Relaxed structures: Cmcm VB(010) on P-6m2 WC(10-10)

9 cells of VB(010) on 10 of WC(10-10), with [001] along [1-21-9]; the film is strained by +1.8% and +0.2% in the plane and −0.2% along its normal. The learned potential PET-MAD placed the film on the substrate, for up to three pairs of terminations. DFT then relaxed up to 6 Å on each side of the interface, with the rest of the substrate held and the rest of the film rigid, and the same atoms of each slab alone.

The interface (54 B, 50 C, 54 V and 50 W atoms), relaxed in r2SCAN+rVV10:
208
Lattice="-8.4986 2.9049 0 -2.8329 -8.7147 0 0 0 35.84" pbc="T T F"
W -8.501 -5.81 6.561
W -5.668 -5.81 6.561
W -2.835 -5.81 6.561
W -8.501 -2.905 6.561
W -5.668 -2.905 6.561
W -2.835 -2.905 6.561
W -8.501 0 6.561
W -5.668 0 6.561
W -2.835 0 6.561
W -0.002 0 6.561
C -4.253 -7.263 7.287
C -9.918 -4.358 7.287
C -7.086 -4.358 7.287
C -4.253 -4.358 7.287
C -1.42 -4.358 7.287
C -7.086 -1.453 7.287
C -4.253 -1.453 7.287
C -1.42 -1.453 7.287
C -7.086 1.452 7.287
C -4.253 1.452 7.287
W -5.667 -7.262 8.992
W -2.834 -7.262 8.992
W -8.5 -4.357 8.992
W -5.667 -4.357 8.992
W -2.834 -4.357 8.992
W -8.5 -1.452 8.992
W -5.667 -1.452 8.992
W -2.834 -1.452 8.992
W -8.5 1.452 8.992
W -5.667 1.452 8.992
C -9.92 -5.81 9.848
C -7.087 -5.81 9.848
C -4.254 -5.81 9.848
C -9.92 -2.905 9.848
C -7.087 -2.905 9.848
C -4.254 -2.905 9.848
C -1.421 -2.905 9.848
C -7.087 0 9.848
C -4.254 0 9.848
C -1.421 0 9.848
W -8.499 -5.81 11.522
W -5.666 -5.81 11.522
W -2.833 -5.81 11.522
W -8.499 -2.905 11.522
W -5.666 -2.905 11.522
W -2.833 -2.905 11.522
W -8.499 0 11.522
W -5.666 0 11.522
W -2.833 0 11.522
W 0 0 11.522
C -4.249 -7.262 12.361
C -9.915 -4.357 12.361
C -7.082 -4.357 12.361
C -4.249 -4.357 12.361
C -1.416 -4.357 12.361
C -7.082 -1.453 12.361
C -4.249 -1.453 12.361
C -1.416 -1.453 12.361
C -7.082 1.452 12.361
C -4.249 1.452 12.361
W -5.663 -7.252 14.04
W -2.832 -7.266 14.035
W -8.498 -4.369 14.048
W -2.834 -4.353 14.035
W -5.666 -4.345 14.048
W -8.501 -1.463 14.04
W -5.667 -1.449 14.043
W -2.83 -1.447 14.034
W -8.501 1.446 14.034
W -5.664 1.449 14.043
C -9.915 -5.82 14.89
C -7.069 -5.803 14.902
C -4.247 -5.798 14.872
C -9.917 -2.916 14.872
C -7.095 -2.912 14.902
C -4.249 -2.895 14.89
C -1.424 -2.914 14.867
C -7.101 -0.007 14.868
C -4.23 0.007 14.868
C -1.409 0.01 14.867
W -8.5 -0.005 16.541
W -5.665 0 16.548
W -2.831 0.005 16.541
W -8.498 -5.837 16.579
W -5.646 -5.78 16.557
W -2.833 -5.81 16.568
W -8.518 -2.935 16.557
W -5.666 -2.878 16.579
W -2.821 -2.9 16.557
W -0.011 -0.005 16.558
C -1.416 -1.452 17.196
C -4.262 -7.203 17.324
C -9.902 -1.511 17.321
C -4.269 -1.432 17.304
C -7.061 1.431 17.304
C -10.003 -4.393 17.403
C -4.16 -4.322 17.402
C -7.122 -1.392 17.359
C -4.208 1.392 17.359
C -7.081 -4.357 17.88
V -3.203 -7.214 19.031
V -6.188 -6.391 19.025
V -9.053 -5.248 19.048
V -2.455 -4.406 19.031
V -5.105 -3.465 19.048
V -7.966 -2.326 19.026
V -4.311 -0.393 19.045
V -7.014 0.392 19.045
V -1.412 -1.452 19.09
B -7.078 -4.358 19.667
B -4.262 -5.388 19.849
B -9.894 -3.326 19.85
B -3.276 -2.432 19.82
B -8.947 -0.455 19.826
B -2.377 0.454 19.826
B -8.048 2.432 19.82
B -6.102 -1.466 19.854
B -5.222 1.466 19.854
B -5.681 -4.873 20.719
B -8.475 -3.842 20.72
B -1.876 -2.929 20.744
B -4.693 -1.938 20.737
B -0.949 0.024 20.745
B -6.631 1.938 20.736
B -2.829 -5.81 20.774
B -7.54 -0.969 20.771
B -3.783 0.968 20.771
V -4.722 -6.791 21.434
V -7.569 -5.8 21.411
V -10.372 -4.83 21.426
V -3.784 -3.885 21.426
V -6.587 -2.915 21.411
V -9.435 -1.924 21.434
V -2.833 -0.982 21.43
V -5.662 0 21.442
V -8.491 0.981 21.43
V -2.829 -5.81 23.091
V -5.666 -4.839 23.07
V -8.49 -3.876 23.07
V -1.886 -2.907 23.083
V -4.715 -1.94 23.087
V -7.547 -0.97 23.088
V -0.939 0.002 23.083
V -3.777 0.97 23.088
V -6.608 1.939 23.087
B -4.718 -6.778 23.748
B -7.55 -5.81 23.748
B -10.383 -4.842 23.748
B -3.773 -3.873 23.748
B -6.606 -2.905 23.748
B -9.439 -1.937 23.748
B -2.829 -0.969 23.748
B -5.662 0 23.748
B -8.495 0.968 23.748
B -3.301 -7.262 24.756
B -6.134 -6.294 24.756
B -8.967 -5.326 24.756
B -2.357 -4.357 24.756
B -5.19 -3.389 24.756
B -8.023 -2.421 24.756
B -1.413 -1.453 24.756
B -4.246 -0.484 24.756
B -7.078 0.484 24.756
V -4.246 -5.325 25.413
V -7.078 -4.357 25.413
V -9.911 -3.389 25.413
V -3.301 -2.42 25.413
V -6.134 -1.452 25.413
V -8.967 -0.484 25.413
V -2.357 0.485 25.413
V -5.19 1.453 25.413
V -8.023 2.421 25.413
V -3.3 -7.263 27.056
V -6.133 -6.294 27.056
V -8.966 -5.326 27.056
V -2.356 -4.358 27.056
V -5.189 -3.389 27.056
V -8.021 -2.421 27.056
V -1.411 -1.453 27.056
V -4.244 -0.485 27.056
V -7.077 0.484 27.056
B -4.245 -5.325 27.727
B -7.077 -4.357 27.727
B -9.91 -3.389 27.727
B -3.3 -2.42 27.727
B -6.133 -1.452 27.727
B -8.966 -0.484 27.727
B -2.356 0.484 27.727
B -5.189 1.453 27.727
B -8.022 2.421 27.727
B -2.828 -5.812 28.738
B -5.661 -4.844 28.738
B -8.494 -3.876 28.738
B -1.884 -2.908 28.738
B -4.717 -1.939 28.738
B -7.55 -0.971 28.738
B -0.94 -0.003 28.738
B -3.773 0.966 28.738
B -6.605 1.934 28.738
V -4.717 -6.778 29.285
V -7.55 -5.81 29.285
V -10.383 -4.842 29.285
V -3.773 -3.873 29.285
V -6.606 -2.905 29.285
V -9.438 -1.937 29.285
V -2.828 -0.969 29.285
V -5.661 0 29.285
V -8.494 0.968 29.285

The strained slab of Cmcm VB(010) alone (54 B and 54 V atoms), relaxed in r2SCAN+rVV10:
108
Lattice="-8.4986 2.9049 0 -2.8329 -8.7147 0 0 0 24" pbc="T T F"
V -3.301 -7.263 6.908
V -6.134 -6.294 6.909
V -8.967 -5.326 6.908
V -2.356 -4.358 6.908
V -5.19 -3.389 6.909
V -8.023 -2.421 6.908
V -1.412 -1.453 6.908
V -4.245 -0.485 6.909
V -7.079 0.484 6.908
B -4.245 -5.326 7.502
B -7.078 -4.358 7.502
B -9.911 -3.39 7.503
B -3.301 -2.421 7.502
B -6.134 -1.453 7.502
B -8.967 -0.485 7.502
B -2.357 0.484 7.502
B -5.19 1.452 7.502
B -8.022 2.42 7.502
B -2.829 -5.81 8.509
B -5.662 -4.842 8.509
B -8.495 -3.874 8.509
B -1.885 -2.906 8.508
B -4.717 -1.937 8.509
B -7.55 -0.969 8.509
B -0.94 0 8.508
B -3.773 0.968 8.509
B -6.606 1.936 8.508
V -4.717 -6.779 9.17
V -7.55 -5.81 9.17
V -10.383 -4.842 9.17
V -3.773 -3.874 9.17
V -6.606 -2.905 9.171
V -9.439 -1.937 9.171
V -2.829 -0.969 9.171
V -5.662 0 9.17
V -8.495 0.968 9.171
V -2.829 -5.81 10.834
V -5.662 -4.842 10.834
V -8.495 -3.874 10.834
V -1.885 -2.905 10.834
V -4.717 -1.937 10.834
V -7.55 -0.969 10.834
V -0.94 0 10.834
V -3.773 0.968 10.834
V -6.606 1.936 10.834
B -4.717 -6.779 11.498
B -7.55 -5.81 11.498
B -10.383 -4.842 11.498
B -3.773 -3.874 11.498
B -6.606 -2.905 11.498
B -9.439 -1.937 11.498
B -2.829 -0.969 11.498
B -5.662 -0.001 11.498
B -8.495 0.968 11.498
B -3.301 -7.263 12.506
B -6.134 -6.294 12.506
B -8.967 -5.326 12.506
B -2.357 -4.358 12.506
B -5.19 -3.389 12.506
B -8.023 -2.421 12.506
B -1.413 -1.453 12.506
B -4.245 -0.485 12.506
B -7.078 0.484 12.506
V -4.245 -5.325 13.163
V -7.078 -4.357 13.163
V -9.911 -3.389 13.163
V -3.301 -2.421 13.163
V -6.134 -1.452 13.163
V -8.967 -0.484 13.163
V -2.357 0.484 13.163
V -5.19 1.453 13.163
V -8.023 2.421 13.163
V -3.3 -7.263 14.806
V -6.133 -6.295 14.806
V -8.966 -5.326 14.806
V -2.356 -4.358 14.806
V -5.188 -3.39 14.806
V -8.021 -2.421 14.806
V -1.411 -1.453 14.806
V -4.244 -0.485 14.806
V -7.077 0.484 14.806
B -4.245 -5.326 15.477
B -7.077 -4.357 15.477
B -9.91 -3.389 15.477
B -3.3 -2.421 15.477
B -6.133 -1.452 15.477
B -8.966 -0.484 15.477
B -2.356 0.484 15.477
B -5.189 1.452 15.477
B -8.022 2.421 15.477
B -2.828 -5.813 16.488
B -5.661 -4.844 16.488
B -8.494 -3.876 16.488
B -1.884 -2.908 16.488
B -4.717 -1.94 16.488
B -7.55 -0.971 16.488
B -0.94 -0.003 16.488
B -3.773 0.965 16.488
B -6.605 1.934 16.488
V -4.717 -6.779 17.035
V -7.55 -5.81 17.035
V -10.383 -4.842 17.035
V -3.773 -3.874 17.035
V -6.605 -2.905 17.035
V -9.438 -1.937 17.035
V -2.828 -0.969 17.035
V -5.661 -0.001 17.035
V -8.494 0.968 17.035

The interface (54 B, 50 C, 54 V and 50 W atoms), relaxed in r2SCAN+rVV10:
208
Lattice="-8.4986 2.9049 0 -2.8329 -8.7147 0 0 0 35.84" pbc="T T F"
W -8.501 -5.81 6.591
W -5.668 -5.81 6.591
W -2.835 -5.81 6.591
W -8.501 -2.905 6.591
W -5.668 -2.905 6.591
W -2.835 -2.905 6.591
W -8.501 0 6.591
W -5.668 0 6.591
W -2.835 0 6.591
W -0.002 0 6.591
C -4.253 -7.263 7.317
C -9.918 -4.358 7.317
C -7.086 -4.358 7.317
C -4.253 -4.358 7.317
C -1.42 -4.358 7.317
C -7.086 -1.453 7.317
C -4.253 -1.453 7.317
C -1.42 -1.453 7.317
C -7.086 1.452 7.317
C -4.253 1.452 7.317
W -5.667 -7.262 9.022
W -2.834 -7.262 9.022
W -8.5 -4.357 9.022
W -5.667 -4.357 9.022
W -2.834 -4.357 9.022
W -8.5 -1.452 9.022
W -5.667 -1.452 9.022
W -2.834 -1.452 9.022
W -8.5 1.452 9.022
W -5.667 1.452 9.022
C -9.92 -5.81 9.878
C -7.087 -5.81 9.878
C -4.254 -5.81 9.878
C -9.92 -2.905 9.878
C -7.087 -2.905 9.878
C -4.254 -2.905 9.878
C -1.421 -2.905 9.878
C -7.087 0 9.878
C -4.254 0 9.878
C -1.421 0 9.878
W -8.499 -5.81 11.552
W -5.666 -5.81 11.552
W -2.833 -5.81 11.552
W -8.499 -2.905 11.552
W -5.666 -2.905 11.552
W -2.833 -2.905 11.552
W -8.499 0 11.552
W -5.666 0 11.552
W -2.833 0 11.552
W 0 0 11.552
C -4.249 -7.262 12.39
C -9.915 -4.357 12.39
C -7.082 -4.357 12.39
C -4.249 -4.357 12.39
C -1.416 -4.357 12.39
C -7.082 -1.453 12.39
C -4.249 -1.453 12.39
C -1.416 -1.453 12.39
C -7.082 1.452 12.39
C -4.249 1.452 12.39
W -2.834 -7.263 14.063
W -5.665 -7.249 14.063
W -8.496 -4.359 14.071
W -5.665 -4.354 14.082
W -2.834 -4.352 14.069
W -5.664 -1.465 14.058
W -2.827 -1.45 14.064
W -8.496 -1.449 14.059
W -8.497 1.456 14.074
W -5.668 1.455 14.061
C -9.92 -5.808 14.903
C -7.087 -5.804 14.907
C -4.273 -5.799 14.927
C -9.916 -2.903 14.894
C -7.06 -2.907 14.925
C -4.245 -2.903 14.914
C -1.408 -2.901 14.892
C -7.101 -0.004 14.9
C -4.245 0.001 14.874
C -1.394 0.011 14.906
W -8.521 -5.826 16.549
W -2.827 -5.814 16.548
W -8.505 -2.886 16.546
W -2.804 -2.875 16.545
W -5.661 -0.055 16.513
W -2.821 0.055 16.543
W -11.315 -5.767 16.596
W -5.704 -5.796 16.619
W -5.632 -2.898 16.624
W -8.502 -0.034 16.588
C -4.369 1.374 17.347
C -4.273 -7.223 17.379
C -1.494 -4.394 17.372
C -9.834 -4.31 17.401
C -7.07 -1.456 17.377
C -4.124 -1.351 17.395
C -4.197 -4.365 17.503
C -7.161 -4.327 17.503
C -1.386 -1.402 17.471
C -7.057 1.356 17.555
B -5.65 0.81 18.546
B -8.548 1.464 18.488
B -4.661 -6.346 18.678
B -7.606 -5.301 18.694
B -10.602 -4.192 18.715
B -3.838 -3.304 18.651
B -6.812 -2.341 18.664
B -3.091 -0.604 18.672
B -9.364 -1.488 18.752
V -5.705 -4.333 19.147
V -1.14 0.381 19.147
V -6.589 -7.216 19.249
V -9.596 -6.107 19.219
V -2.851 -5.134 19.229
V -1.883 -2.468 19.24
V -4.911 -1.405 19.24
V -7.513 -0.355 19.198
V -8.597 -3.482 19.253
V -5.715 0.574 20.829
V -8.56 1.501 20.833
V -4.772 -6.232 20.856
V -7.61 -5.281 20.88
V -10.488 -4.297 20.872
V -3.853 -3.318 20.866
V -6.69 -2.388 20.854
V -9.481 -1.399 20.881
V -2.924 -0.467 20.854
B -3.861 -8.189 21.497
B -6.668 -7.215 21.526
B -9.511 -6.229 21.514
B -2.895 -5.262 21.516
B -5.73 -4.306 21.508
B -8.571 -3.345 21.524
B -1.953 -2.377 21.523
B -4.801 -1.394 21.523
B -7.604 -0.426 21.503
B -5.26 -7.701 22.53
B -8.092 -6.722 22.539
B -10.934 -5.76 22.53
B -4.313 -4.781 22.535
B -7.15 -3.826 22.541
B -9.984 -2.85 22.548
B -3.376 -1.887 22.542
B -6.204 -0.908 22.529
B -9.029 0.06 22.535
V -3.378 -6.725 23.205
V -6.197 -5.759 23.201
V -9.041 -4.79 23.206
V -2.424 -3.815 23.207
V -5.266 -2.851 23.204
V -8.086 -1.883 23.207
V -1.485 -0.917 23.2
V -4.318 0.055 23.206
V -7.146 1.025 23.2
V -5.26 -7.692 24.835
V -8.092 -6.724 24.835
V -10.925 -5.755 24.835
V -4.315 -4.787 24.835
V -7.148 -3.818 24.835
V -9.981 -2.85 24.835
V -3.371 -1.882 24.835
V -6.204 -0.914 24.835
V -9.037 0.055 24.835
B -3.371 -6.723 25.502
B -6.204 -5.755 25.502
B -9.037 -4.787 25.502
B -2.427 -3.819 25.502
B -5.26 -2.85 25.502
B -8.092 -1.882 25.502
B -1.482 -0.914 25.502
B -4.315 0.055 25.502
B -7.148 1.023 25.502
B -4.787 -6.24 26.535
B -7.62 -5.272 26.535
B -10.453 -4.304 26.535
B -3.843 -3.336 26.535
B -6.676 -2.367 26.535
B -9.508 -1.399 26.535
B -2.898 -0.431 26.535
B -5.731 0.538 26.535
B -8.564 1.506 26.535
V -3.842 -8.177 27.146
V -6.675 -7.208 27.146
V -9.508 -6.24 27.146
V -2.898 -5.272 27.146
V -5.731 -4.303 27.146
V -8.564 -3.335 27.146
V -1.954 -2.367 27.146
V -4.787 -1.398 27.146
V -7.619 -0.43 27.146
V -4.786 -6.239 28.911
V -7.619 -5.271 28.911
V -10.452 -4.303 28.911
V -3.841 -3.334 28.911
V -6.674 -2.366 28.911
V -9.507 -1.398 28.911
V -2.897 -0.429 28.911
V -5.73 0.539 28.911
V -8.563 1.507 28.911
B -3.84 -8.178 29.246
B -6.673 -7.21 29.246
B -9.506 -6.242 29.246
B -2.896 -5.274 29.246
B -5.728 -4.305 29.246
B -8.561 -3.337 29.246
B -1.951 -2.369 29.246
B -4.784 -1.4 29.246
B -7.617 -0.432 29.246

The strained slab of Cmcm VB(010) alone (54 B and 54 V atoms), relaxed in r2SCAN+rVV10:
108
Lattice="-8.4986 2.9049 0 -2.8329 -8.7147 0 0 0 24" pbc="T T F"
B -4.721 -5.82 6.692
B -7.553 -4.851 6.692
B -10.386 -3.883 6.692
B -3.776 -2.915 6.692
B -6.609 -1.947 6.692
B -9.442 -0.978 6.692
B -2.832 -0.01 6.692
B -5.665 0.958 6.692
B -8.498 1.927 6.692
V -3.777 -7.756 7.123
V -6.61 -6.787 7.123
V -9.443 -5.819 7.123
V -2.833 -4.851 7.123
V -5.665 -3.883 7.123
V -8.498 -2.914 7.123
V -1.888 -1.946 7.123
V -4.721 -0.978 7.123
V -7.554 -0.009 7.123
V -4.722 -5.819 8.864
V -7.555 -4.851 8.864
V -10.387 -3.883 8.864
V -3.777 -2.915 8.864
V -6.61 -1.946 8.864
V -9.443 -0.978 8.864
V -2.833 -0.01 8.864
V -5.666 0.959 8.864
V -8.499 1.927 8.864
B -3.777 -7.756 9.476
B -6.61 -6.788 9.476
B -9.443 -5.819 9.476
B -2.833 -4.851 9.476
B -5.666 -3.883 9.476
B -8.499 -2.915 9.476
B -1.889 -1.946 9.476
B -4.722 -0.978 9.476
B -7.554 -0.01 9.476
B -5.194 -7.272 10.518
B -8.027 -6.303 10.518
B -10.86 -5.335 10.518
B -4.25 -4.367 10.518
B -7.082 -3.399 10.518
B -9.915 -2.43 10.518
B -3.305 -1.462 10.518
B -6.138 -0.494 10.518
B -8.971 0.475 10.518
V -3.305 -6.304 11.186
V -6.138 -5.335 11.186
V -8.971 -4.367 11.186
V -2.361 -3.399 11.186
V -5.194 -2.43 11.186
V -8.027 -1.462 11.186
V -1.417 -0.494 11.186
V -4.25 0.475 11.186
V -7.082 1.443 11.186
V -5.194 -7.272 12.818
V -8.027 -6.303 12.818
V -10.86 -5.335 12.818
V -4.25 -4.367 12.818
V -7.083 -3.398 12.818
V -9.915 -2.43 12.818
V -3.305 -1.462 12.818
V -6.138 -0.494 12.818
V -8.971 0.475 12.818
B -3.306 -6.303 13.485
B -6.138 -5.335 13.485
B -8.971 -4.367 13.485
B -2.361 -3.398 13.485
B -5.194 -2.43 13.485
B -8.027 -1.462 13.485
B -1.417 -0.494 13.485
B -4.25 0.475 13.485
B -7.083 1.443 13.485
B -4.722 -5.82 14.518
B -7.554 -4.852 14.518
B -10.387 -3.884 14.518
B -3.777 -2.915 14.518
B -6.61 -1.947 14.518
B -9.443 -0.979 14.518
B -2.833 -0.011 14.518
B -5.666 0.958 14.518
B -8.499 1.926 14.518
V -3.777 -7.756 15.13
V -6.61 -6.788 15.13
V -9.443 -5.82 15.13
V -2.833 -4.852 15.13
V -5.665 -3.883 15.13
V -8.498 -2.915 15.13
V -1.888 -1.947 15.13
V -4.721 -0.978 15.13
V -7.554 -0.01 15.13
V -4.72 -5.819 16.894
V -7.553 -4.851 16.894
V -10.386 -3.883 16.894
V -3.776 -2.914 16.894
V -6.609 -1.946 16.894
V -9.442 -0.978 16.894
V -2.832 -0.009 16.894
V -5.665 0.959 16.894
V -8.498 1.927 16.894
B -3.774 -7.758 17.229
B -6.607 -6.79 17.229
B -9.44 -5.822 17.229
B -2.83 -4.854 17.229
B -5.663 -3.885 17.229
B -8.496 -2.917 17.229
B -1.886 -1.949 17.229
B -4.719 -0.98 17.229
B -7.552 -0.012 17.229
